Relaxed structures from a DFT study of Cl substituting for Al at the Σ7 (321)[-111] symmetric tilt grain boundary in CsCl-type RuAl

They can include metastable forms and reference structures, such as a clean host or a free molecule. Learned potentials proposed many of the starting structures, and made any amorphous part.

A periodic cell (Al89ClRu90), relaxed in r2SCAN with the first 24 atoms held:
180
Lattice="8.6113 -6.4441 0 6.889 6.4441 0 0 0 24.3946" pbc="T T T"
Ru 3.424 -1.049 1.202
Ru 8.591 -1.049 1.202
Ru 13.757 -1.049 1.202
Al 6.037 -1.088 1.291
Al 11.203 -1.088 1.291
Al 7.759 5.356 1.291
Al 5.936 -0.895 22.916
Al 11.103 -0.895 22.916
Al 7.659 5.549 22.916
Ru 3.324 -0.909 22.984
Ru 8.491 -0.909 22.984
Ru 13.658 -0.909 22.984
Al 4.276 -3.051 24.081
Al 9.443 -3.051 24.081
Al 5.999 3.393 24.081
Ru 6.864 -3.088 24.207
Ru 12.03 -3.088 24.207
Ru 8.586 3.356 24.207
Al 7.646 -5.486 24.324
Al 4.201 0.958 24.324
Al 9.368 0.958 24.324
Ru 1.652 1.001 24.379
Ru 6.818 1.001 24.379
Ru 11.985 1.001 24.379
Ru 8.756 -5.13 2.072
Ru 5.314 1.314 2.074
Ru 10.48 1.316 2.073
Al 2.763 1.31 2.179
Al 7.93 1.312 2.182
Al 13.096 1.311 2.18
Ru 5.099 -2.879 2.707
Ru 10.266 -2.879 2.703
Ru 6.821 3.565 2.708
Al 7.687 -2.847 2.759
Al 4.242 3.597 2.758
Al 9.409 3.597 2.76
Ru 1.74 -0.544 3.617
Al 4.335 -0.545 3.63
Ru 6.907 -0.543 3.62
Al 9.502 -0.544 3.629
Ru 12.073 -0.542 3.618
Al 14.668 -0.543 3.629
Ru 6.959 -4.659 4.455
Al 9.549 -4.671 4.477
Ru 3.517 1.783 4.452
Al 6.107 1.773 4.483
Ru 8.684 1.785 4.458
Al 11.273 1.773 4.482
Ru 3.456 -2.379 5.178
Al 6.021 -2.388 5.16
Ru 8.621 -2.377 5.174
Al 11.188 -2.385 5.152
Ru 5.18 4.067 5.172
Al 7.749 4.061 5.168
Al 2.614 -0.08 6
Ru 5.203 -0.076 6.008
Al 7.786 -0.074 6.008
Ru 10.37 -0.073 6.008
Al 12.954 -0.072 6.004
Ru 6.926 6.372 6.007
Al 7.823 -4.205 6.847
Ru 10.395 -4.207 6.832
Al 4.381 2.237 6.837
Ru 6.957 2.236 6.846
Ru 12.115 2.232 6.847
Al 9.549 2.241 6.857
Al 4.326 -1.92 7.57
Ru 6.91 -1.924 7.567
Al 9.489 -1.912 7.561
Ru 12.079 -1.923 7.557
Al 6.05 4.537 7.557
Ru 8.642 4.519 7.587
Al 0.902 0.386 8.383
Ru 3.488 0.382 8.37
Al 6.072 0.376 8.393
Ru 8.655 0.394 8.396
Al 11.227 0.367 8.395
Ru 13.82 0.396 8.392
Al 6.154 -3.72 9.239
Al 11.318 -3.719 9.217
Ru 5.278 2.722 9.232
Ru 8.714 -3.733 9.259
Al 7.875 2.72 9.26
Ru 10.448 2.706 9.281
Al 2.575 -1.477 9.949
Al 7.709 -1.475 9.893
Al 12.873 -1.465 9.88
Ru 5.16 -1.49 9.985
Ru 10.306 -1.495 9.978
Ru 6.894 4.983 9.963
Al 4.428 0.901 10.625
Al 7.833 -5.529 10.71
Ru 1.849 0.931 10.748
Al 9.558 0.918 10.72
Ru 7.003 0.926 10.819
Ru 12.157 0.96 10.79
Al 6.128 3.146 11.725
Al 9.465 -3.395 11.876
Ru 3.438 3.136 11.858
Al 11.219 3.162 11.928
Ru 6.9 -3.351 12.017
Ru 8.672 3.176 12.036
Al 6.127 -0.959 12.145
Al 11.271 -0.917 12.12
Al 7.811 5.556 12.132
Ru 8.672 -0.982 12.174
Ru 13.811 -0.964 12.157
Ru 3.507 -0.848 12.233
Ru 6.945 1.06 13.415
Ru 12.067 1.068 13.398
Cl 4.036 1.434 13.382
Al 7.736 -5.371 13.487
Ru 1.758 1.069 13.459
Al 9.449 1.094 13.485
Ru 5.03 -1.404 14.295
Ru 10.185 -1.31 14.274
Ru 6.733 5.091 14.281
Al 2.38 -1.407 14.351
Al 7.57 -1.315 14.381
Al 12.739 -1.297 14.38
Ru 5.221 2.817 14.826
Ru 8.638 -3.566 14.918
Ru 10.406 2.848 14.936
Al 6.089 -3.612 14.982
Al 7.812 2.83 14.996
Al 11.14 -3.529 15.144
Ru 3.464 0.524 15.724
Al 0.833 0.536 15.835
Al 6.034 0.5 15.847
Ru 8.608 0.531 15.828
Al 11.176 0.532 15.839
Ru 13.76 0.535 15.828
Al 4.232 -1.771 16.7
Ru 6.828 -1.796 16.673
Al 9.405 -1.783 16.694
Ru 12.011 -1.77 16.676
Al 5.963 4.672 16.686
Ru 8.554 4.668 16.657
Al 4.299 2.368 17.348
Al 7.747 -4.065 17.372
Ru 10.306 -4.083 17.426
Ru 6.864 2.381 17.368
Al 9.465 2.387 17.377
Ru 12.035 2.379 17.39
Ru 8.582 -6.366 18.216
Al 2.565 0.077 18.183
Ru 5.127 0.082 18.207
Al 7.714 0.082 18.213
Ru 10.298 0.076 18.216
Al 12.89 0.086 18.224
Ru 5.099 4.209 19.047
Al 7.67 4.208 19.047
Ru 3.377 -2.226 19.057
Al 5.946 -2.228 19.059
Ru 8.545 -2.228 19.055
Al 11.117 -2.229 19.06
Ru 6.866 -4.505 19.78
Al 9.45 -4.524 19.79
Ru 3.424 1.934 19.77
Al 6.014 1.923 19.764
Ru 8.586 1.936 19.773
Al 11.175 1.924 19.771
Ru 1.676 -0.384 20.589
Al 4.267 -0.361 20.597
Ru 6.838 -0.381 20.595
Al 9.43 -0.361 20.597
Ru 12.007 -0.379 20.6
Al 14.598 -0.366 20.594
Ru 5.051 -2.693 21.475
Al 7.622 -2.705 21.457
Ru 10.221 -2.692 21.477
Al 4.178 3.739 21.452
Al 9.342 3.736 21.456
Ru 6.774 3.752 21.472
Al 2.623 1.487 22.094
Al 7.79 1.489 22.097
Al 12.956 1.49 22.1
Ru 8.631 -4.947 22.182
Ru 5.189 1.501 22.178
Ru 10.354 1.499 22.179

A periodic cell (Al89ClRu90), relaxed in r2SCAN with the first 24 atoms held:
180
Lattice="8.6113 -6.4441 0 6.889 6.4441 0 0 0 24.3946" pbc="T T T"
Ru 3.424 -1.049 1.202
Ru 8.591 -1.049 1.202
Ru 13.757 -1.049 1.202
Al 6.037 -1.088 1.291
Al 11.203 -1.088 1.291
Al 7.759 5.356 1.291
Al 5.936 -0.895 22.916
Al 11.103 -0.895 22.916
Al 7.659 5.549 22.916
Ru 3.324 -0.909 22.984
Ru 8.491 -0.909 22.984
Ru 13.658 -0.909 22.984
Al 4.276 -3.051 24.081
Al 9.443 -3.051 24.081
Al 5.999 3.393 24.081
Ru 6.864 -3.088 24.207
Ru 12.03 -3.088 24.207
Ru 8.586 3.356 24.207
Al 7.646 -5.486 24.324
Al 4.201 0.958 24.324
Al 9.368 0.958 24.324
Ru 1.652 1.001 24.379
Ru 6.818 1.001 24.379
Ru 11.985 1.001 24.379
Ru 8.746 -5.122 2.069
Ru 5.305 1.329 2.073
Ru 10.47 1.328 2.071
Al 2.754 1.319 2.185
Al 7.92 1.321 2.182
Al 13.087 1.323 2.178
Ru 5.078 -2.865 2.708
Ru 10.249 -2.865 2.704
Ru 6.801 3.579 2.711
Al 7.67 -2.835 2.759
Al 4.224 3.609 2.765
Al 9.389 3.607 2.762
Ru 1.724 -0.529 3.627
Al 4.318 -0.522 3.636
Ru 6.886 -0.525 3.622
Al 9.482 -0.522 3.634
Ru 12.055 -0.524 3.616
Al 14.649 -0.527 3.638
Al 9.519 -4.656 4.462
Ru 6.933 -4.634 4.455
Ru 3.492 1.805 4.468
Al 6.084 1.793 4.49
Ru 8.653 1.807 4.463
Al 11.244 1.794 4.481
Ru 3.423 -2.354 5.174
Al 5.989 -2.359 5.158
Ru 8.592 -2.356 5.172
Al 11.159 -2.36 5.155
Ru 5.145 4.081 5.184
Al 7.712 4.077 5.169
Al 2.612 -0.044 6.045
Ru 5.175 -0.041 6.022
Al 7.762 -0.041 6.013
Ru 10.346 -0.049 6.01
Al 12.935 -0.038 6
Ru 6.907 6.396 6.011
Ru 10.354 -4.198 6.808
Ru 12.081 2.263 6.842
Al 7.792 -4.182 6.856
Al 4.345 2.248 6.89
Ru 6.911 2.264 6.866
Al 9.51 2.267 6.855
Al 4.288 -1.874 7.534
Al 9.459 -1.887 7.539
Ru 6.886 -1.901 7.558
Ru 12.068 -1.879 7.555
Al 6.017 4.559 7.55
Ru 8.61 4.559 7.574
Al 0.862 0.411 8.391
Al 6.063 0.376 8.393
Ru 8.637 0.421 8.408
Al 11.203 0.407 8.391
Ru 13.789 0.422 8.401
Ru 3.494 0.418 8.523
Al 11.188 -3.611 9.075
Al 6.146 -3.699 9.217
Al 7.861 2.75 9.217
Ru 8.678 -3.667 9.288
Ru 10.449 2.749 9.278
Ru 5.265 2.71 9.392
Al 2.417 -1.507 9.906
Ru 5.081 -1.537 9.949
Al 7.62 -1.417 9.892
Al 12.776 -1.396 9.886
Ru 10.229 -1.431 9.975
Ru 6.768 4.979 9.964
Al 7.753 -5.438 10.723
Ru 1.759 1.047 10.747
Al 9.477 1.019 10.734
Ru 6.97 1.039 10.807
Ru 12.085 1.05 10.811
Cl 4.032 1.386 10.86
Ru 3.496 -0.776 11.99
Ru 6.873 -3.329 12.121
Al 6.106 -0.925 12.089
Ru 8.647 -0.926 12.113
Al 11.242 -0.871 12.117
Ru 13.786 -0.905 12.107
Ru 8.654 3.198 12.144
Al 7.796 5.584 12.098
Al 9.441 -3.346 12.212
Al 4.309 -3.218 12.215
Ru 3.403 3.173 12.311
Al 6.11 3.206 12.43
Ru 6.964 1.003 13.399
Ru 12.121 1.05 13.418
Al 7.802 -5.434 13.504
Ru 1.802 1.019 13.459
Al 9.524 1.021 13.505
Al 4.39 0.989 13.6
Ru 5.112 -1.401 14.248
Al 2.535 -1.378 14.261
Ru 10.256 -1.402 14.259
Al 12.82 -1.37 14.349
Ru 6.849 5.072 14.265
Al 7.653 -1.376 14.352
Ru 8.684 -3.625 14.945
Ru 10.416 2.813 14.933
Al 6.12 -3.628 14.986
Al 11.283 -3.628 14.997
Ru 5.241 2.826 14.973
Al 7.839 2.813 14.959
Al 0.86 0.497 15.832
Ru 3.443 0.491 15.849
Al 6.028 0.488 15.831
Ru 8.615 0.504 15.828
Al 11.187 0.481 15.825
Ru 13.78 0.504 15.823
Ru 8.597 4.637 16.624
Al 4.279 -1.806 16.661
Ru 6.862 -1.809 16.659
Al 9.44 -1.799 16.672
Ru 12.031 -1.808 16.662
Al 6.003 4.647 16.668
Al 7.772 -4.086 17.375
Ru 10.341 -4.09 17.391
Ru 12.062 2.348 17.381
Al 4.329 2.357 17.386
Ru 6.903 2.352 17.379
Al 9.496 2.363 17.37
Ru 8.598 -6.388 18.212
Al 2.566 0.049 18.219
Ru 5.154 0.053 18.215
Al 7.738 0.055 18.214
Ru 10.321 0.056 18.215
Al 12.907 0.057 18.214
Al 5.977 -2.253 19.048
Ru 3.409 -2.246 19.045
Ru 8.574 -2.245 19.05
Ru 5.133 4.2 19.049
Al 7.706 4.196 19.032
Al 11.144 -2.25 19.053
Ru 6.888 -4.526 19.776
Al 9.475 -4.537 19.769
Ru 3.444 1.917 19.778
Al 6.033 1.908 19.765
Ru 8.611 1.919 19.774
Al 11.2 1.908 19.767
Ru 1.688 -0.396 20.595
Al 4.281 -0.379 20.599
Ru 6.857 -0.394 20.595
Al 9.448 -0.378 20.599
Ru 12.023 -0.395 20.595
Al 14.615 -0.377 20.597
Al 9.36 3.731 21.45
Ru 5.068 -2.702 21.473
Al 7.637 -2.714 21.452
Ru 10.235 -2.703 21.475
Al 4.193 3.731 21.451
Ru 6.791 3.743 21.469
Al 2.631 1.481 22.097
Al 7.798 1.483 22.096
Al 12.964 1.481 22.097
Ru 8.64 -4.952 22.178
Ru 5.197 1.494 22.177
Ru 10.362 1.494 22.177

A periodic cell (Al89ClRu90), relaxed in r2SCAN with the first 24 atoms held:
180
Lattice="8.6113 -6.4441 0 6.889 6.4441 0 0 0 24.3946" pbc="T T T"
Ru 3.424 -1.049 1.202
Ru 8.591 -1.049 1.202
Ru 13.757 -1.049 1.202
Al 6.037 -1.088 1.291
Al 11.203 -1.088 1.291
Al 7.759 5.356 1.291
Al 5.936 -0.895 22.916
Al 11.103 -0.895 22.916
Al 7.659 5.549 22.916
Ru 3.324 -0.909 22.984
Ru 8.491 -0.909 22.984
Ru 13.658 -0.909 22.984
Al 4.276 -3.051 24.081
Al 9.443 -3.051 24.081
Al 5.999 3.393 24.081
Ru 6.864 -3.088 24.207
Ru 12.03 -3.088 24.207
Ru 8.586 3.356 24.207
Al 7.646 -5.486 24.324
Al 4.201 0.958 24.324
Al 9.368 0.958 24.324
Ru 1.652 1.001 24.379
Ru 6.818 1.001 24.379
Ru 11.985 1.001 24.379
Ru 8.753 -5.125 2.07
Ru 5.309 1.322 2.072
Ru 10.475 1.322 2.071
Al 2.759 1.316 2.18
Al 7.926 1.319 2.179
Al 13.092 1.318 2.177
Ru 5.087 -2.871 2.702
Ru 10.254 -2.873 2.702
Ru 6.808 3.571 2.705
Al 7.675 -2.842 2.753
Al 4.231 3.603 2.759
Al 9.398 3.603 2.758
Ru 1.73 -0.534 3.617
Al 4.324 -0.532 3.631
Ru 6.895 -0.53 3.614
Al 9.491 -0.531 3.626
Ru 12.063 -0.532 3.615
Al 14.657 -0.534 3.627
Al 9.537 -4.661 4.476
Ru 6.947 -4.646 4.452
Ru 3.502 1.796 4.457
Al 6.093 1.784 4.486
Ru 8.669 1.798 4.457
Al 11.262 1.788 4.478
Al 6.004 -2.372 5.15
Al 11.171 -2.374 5.149
Ru 3.437 -2.367 5.173
Ru 8.605 -2.367 5.161
Ru 5.16 4.078 5.173
Al 7.728 4.07 5.159
Al 2.604 -0.064 6.006
Ru 5.186 -0.06 6.011
Al 7.771 -0.057 5.999
Ru 10.356 -0.053 5.998
Al 12.941 -0.053 5.999
Ru 6.91 6.382 6
Al 7.813 -4.19 6.846
Ru 10.382 -4.198 6.833
Ru 12.105 2.254 6.843
Al 4.368 2.248 6.857
Ru 6.939 2.25 6.852
Al 9.538 2.256 6.857
Al 4.296 -1.903 7.549
Al 9.469 -1.889 7.519
Ru 12.065 -1.903 7.547
Al 6.025 4.548 7.548
Ru 6.892 -1.905 7.551
Ru 8.613 4.527 7.575
Al 0.871 0.375 8.368
Ru 3.462 0.401 8.399
Al 6.039 0.394 8.39
Ru 8.638 0.416 8.389
Al 11.213 0.4 8.375
Ru 13.804 0.414 8.391
Al 6.166 -3.694 9.226
Ru 8.751 -3.709 9.241
Al 11.33 -3.689 9.215
Ru 5.275 2.74 9.285
Al 7.865 2.738 9.264
Ru 10.442 2.73 9.299
Al 2.481 -1.447 9.909
Al 7.656 -1.448 9.861
Ru 10.271 -1.441 9.913
Al 12.822 -1.433 9.872
Ru 5.09 -1.477 9.956
Ru 6.815 4.98 9.962
Al 7.788 -5.476 10.719
Al 4.368 0.944 10.695
Al 9.504 0.924 10.733
Ru 1.773 0.996 10.731
Ru 6.973 0.934 10.777
Ru 12.126 1.008 10.772
Ru 3.394 3.09 11.885
Al 6.016 3.056 11.994
Ru 6.787 -3.358 12.109
Ru 8.638 -1.072 12.116
Ru 13.811 -0.971 12.122
Ru 3.468 -0.901 12.135
Al 6.079 -0.944 12.107
Al 11.285 -0.862 12.075
Ru 8.595 3.107 12.07
Al 11.174 3.122 12.058
Al 7.815 5.538 12.104
Cl 9.722 -3.178 12.775
Ru 6.945 1.011 13.394
Ru 12.067 1.04 13.426
Ru 1.784 1.063 13.384
Al 7.711 -5.467 13.507
Al 9.473 0.973 13.486
Al 4.347 1.055 13.493
Al 2.453 -1.367 14.341
Ru 5.057 -1.373 14.267
Ru 10.28 -1.381 14.281
Ru 6.799 5.066 14.266
Al 7.608 -1.289 14.391
Al 12.81 -1.308 14.383
Ru 8.666 -3.61 14.892
Ru 10.397 2.821 14.909
Ru 5.245 2.856 14.913
Al 6.09 -3.612 14.977
Al 7.831 2.806 14.958
Al 11.316 -3.649 15.15
Al 0.858 0.511 15.82
Ru 3.446 0.496 15.82
Al 6.017 0.515 15.822
Ru 8.621 0.52 15.841
Ru 13.785 0.541 15.845
Al 11.191 0.521 15.854
Ru 8.566 4.644 16.647
Al 4.257 -1.803 16.672
Ru 6.855 -1.804 16.661
Al 9.432 -1.796 16.682
Ru 12.027 -1.778 16.681
Al 5.982 4.664 16.681
Al 7.759 -4.068 17.401
Ru 10.321 -4.09 17.419
Al 4.328 2.367 17.381
Ru 6.891 2.367 17.376
Al 9.49 2.377 17.373
Ru 12.054 2.367 17.391
Ru 8.596 -6.378 18.215
Al 2.568 0.058 18.211
Ru 5.146 0.06 18.207
Al 7.726 0.068 18.216
Ru 10.308 0.067 18.227
Al 12.9 0.073 18.229
Al 7.692 4.202 19.049
Ru 3.397 -2.237 19.05
Al 5.969 -2.24 19.055
Ru 8.568 -2.233 19.057
Al 11.137 -2.24 19.061
Ru 5.124 4.207 19.056
Ru 6.877 -4.516 19.787
Al 9.462 -4.531 19.787
Ru 3.435 1.924 19.78
Al 6.023 1.913 19.762
Ru 8.599 1.928 19.775
Al 11.188 1.917 19.771
Ru 1.685 -0.39 20.597
Al 4.277 -0.369 20.596
Ru 6.85 -0.386 20.597
Al 9.442 -0.368 20.604
Ru 12.018 -0.386 20.603
Al 14.612 -0.369 20.597
Ru 5.06 -2.696 21.475
Al 7.631 -2.709 21.455
Ru 10.229 -2.697 21.479
Al 4.186 3.733 21.454
Ru 6.783 3.745 21.474
Al 9.352 3.734 21.453
Al 2.63 1.485 22.099
Al 7.796 1.486 22.098
Al 12.961 1.488 22.103
Ru 8.637 -4.949 22.183
Ru 5.195 1.497 22.178
Ru 10.359 1.498 22.18

A periodic cell (Al89ClRu90), relaxed in r2SCAN with the first 24 atoms held:
180
Lattice="8.6113 -6.4441 0 6.889 6.4441 0 0 0 24.3946" pbc="T T T"
Ru 3.424 -1.049 1.202
Ru 8.591 -1.049 1.202
Ru 13.757 -1.049 1.202
Al 6.037 -1.088 1.291
Al 11.203 -1.088 1.291
Al 7.759 5.356 1.291
Al 5.936 -0.895 22.916
Al 11.103 -0.895 22.916
Al 7.659 5.549 22.916
Ru 3.324 -0.909 22.984
Ru 8.491 -0.909 22.984
Ru 13.658 -0.909 22.984
Al 4.276 -3.051 24.081
Al 9.443 -3.051 24.081
Al 5.999 3.393 24.081
Ru 6.864 -3.088 24.207
Ru 12.03 -3.088 24.207
Ru 8.586 3.356 24.207
Al 7.646 -5.486 24.324
Al 4.201 0.958 24.324
Al 9.368 0.958 24.324
Ru 1.652 1.001 24.379
Ru 6.818 1.001 24.379
Ru 11.985 1.001 24.379
Ru 8.749 -5.141 2.078
Ru 5.305 1.305 2.078
Ru 10.472 1.303 2.077
Al 2.754 1.299 2.185
Al 7.921 1.299 2.185
Al 13.087 1.298 2.187
Ru 5.092 -2.888 2.704
Ru 10.259 -2.888 2.705
Ru 6.814 3.555 2.704
Al 7.679 -2.857 2.755
Al 4.235 3.588 2.758
Al 9.401 3.587 2.756
Ru 1.729 -0.557 3.622
Al 4.324 -0.557 3.634
Ru 6.895 -0.556 3.622
Al 9.49 -0.559 3.633
Ru 12.062 -0.559 3.624
Al 14.656 -0.559 3.632
Ru 6.949 -4.674 4.462
Al 9.539 -4.687 4.485
Ru 3.502 1.77 4.46
Al 6.093 1.757 4.485
Ru 8.671 1.77 4.461
Al 11.261 1.758 4.484
Ru 3.439 -2.397 5.175
Al 6.007 -2.401 5.163
Ru 8.605 -2.4 5.176
Al 11.174 -2.404 5.169
Ru 5.161 4.048 5.18
Al 7.727 4.04 5.161
Al 2.601 -0.096 6.009
Ru 5.185 -0.094 6.012
Al 7.766 -0.098 6.007
Ru 10.351 -0.094 6.01
Al 12.933 -0.095 6.008
Ru 6.905 6.349 6.01
Ru 6.933 2.211 6.849
Ru 12.102 2.215 6.849
Al 7.808 -4.229 6.864
Ru 10.377 -4.236 6.851
Al 4.359 2.215 6.855
Al 9.532 2.219 6.86
Al 4.299 -1.939 7.562
Ru 6.89 -1.949 7.579
Al 9.463 -1.948 7.55
Ru 12.065 -1.944 7.583
Al 6.027 4.508 7.569
Ru 8.611 4.493 7.572
Al 0.863 0.337 8.386
Al 6.04 0.347 8.395
Ru 3.461 0.36 8.396
Ru 8.634 0.364 8.388
Al 11.208 0.355 8.386
Ru 13.79 0.36 8.395
Al 11.311 -3.752 9.243
Al 7.86 2.695 9.246
Ru 8.705 -3.78 9.297
Al 6.141 -3.748 9.251
Ru 5.255 2.679 9.267
Ru 10.431 2.688 9.285
Al 2.505 -1.498 9.903
Al 7.694 -1.503 9.914
Ru 10.291 -1.521 9.924
Ru 5.117 -1.51 9.975
Al 12.88 -1.499 9.957
Ru 6.838 4.926 9.989
Al 7.773 -5.62 10.723
Al 4.361 0.886 10.707
Al 9.524 0.885 10.708
Ru 1.781 0.909 10.769
Ru 6.981 0.902 10.771
Ru 12.133 0.913 10.771
Al 6.041 3.059 11.833
Al 9.478 -3.361 11.934
Al 11.203 3.049 11.947
Ru 3.43 3.071 11.928
Ru 6.895 -3.369 11.992
Ru 8.607 3.104 12.026
Al 6.089 -0.948 12.131
Al 11.168 -0.928 12.055
Al 7.771 5.491 12.127
Ru 3.473 -0.994 12.165
Ru 8.618 -0.972 12.191
Ru 13.716 -1.036 12.331
Al 7.834 -5.326 13.428
Ru 1.784 1.038 13.366
Ru 6.902 1.075 13.406
Ru 12.086 1.095 13.383
Al 9.484 1.047 13.483
Al 4.328 1.082 13.479
Ru 5.049 -1.299 14.285
Ru 10.423 -1.325 14.302
Ru 6.873 5.159 14.321
Al 2.453 -1.286 14.388
Al 7.624 -1.274 14.386
Cl 12.76 -1.319 14.477
Ru 5.161 3.025 14.811
Ru 8.648 -3.532 14.888
Ru 10.394 2.897 14.884
Al 11.176 -3.686 15.008
Al 6.087 -3.583 14.965
Al 7.805 2.864 14.961
Ru 13.725 0.454 15.711
Al 0.854 0.586 15.833
Ru 3.46 0.561 15.829
Al 6.011 0.578 15.813
Ru 8.595 0.565 15.816
Al 11.108 0.64 15.871
Ru 12.053 -1.763 16.619
Al 4.263 -1.767 16.685
Ru 6.842 -1.762 16.651
Al 9.425 -1.752 16.666
Ru 8.593 4.683 16.671
Al 6.063 4.668 16.761
Al 7.76 -4.049 17.334
Ru 10.329 -4.037 17.397
Al 4.322 2.412 17.372
Ru 6.889 2.386 17.375
Al 9.49 2.406 17.368
Ru 12.069 2.392 17.38
Ru 8.58 -6.328 18.203
Al 2.558 0.099 18.216
Ru 5.144 0.102 18.205
Al 7.73 0.087 18.212
Ru 10.313 0.082 18.215
Al 12.896 0.091 18.202
Al 5.965 -2.211 19.048
Ru 8.558 -2.219 19.04
Al 11.135 -2.213 19.05
Ru 3.401 -2.215 19.051
Ru 5.111 4.229 19.059
Al 7.691 4.231 19.053
Ru 6.874 -4.495 19.765
Al 9.464 -4.508 19.774
Ru 3.433 1.946 19.777
Al 6.023 1.935 19.766
Ru 8.596 1.945 19.771
Al 11.185 1.934 19.763
Ru 1.681 -0.37 20.595
Al 4.274 -0.353 20.595
Ru 6.848 -0.371 20.597
Al 9.439 -0.355 20.595
Ru 12.018 -0.368 20.598
Al 14.61 -0.348 20.594
Al 7.628 -2.7 21.445
Al 9.349 3.745 21.446
Ru 5.058 -2.687 21.471
Ru 10.224 -2.685 21.469
Al 4.181 3.743 21.455
Ru 6.779 3.758 21.471
Al 2.628 1.495 22.098
Al 7.797 1.498 22.097
Al 12.964 1.498 22.096
Ru 8.636 -4.937 22.182
Ru 5.194 1.505 22.18
Ru 10.36 1.506 22.177
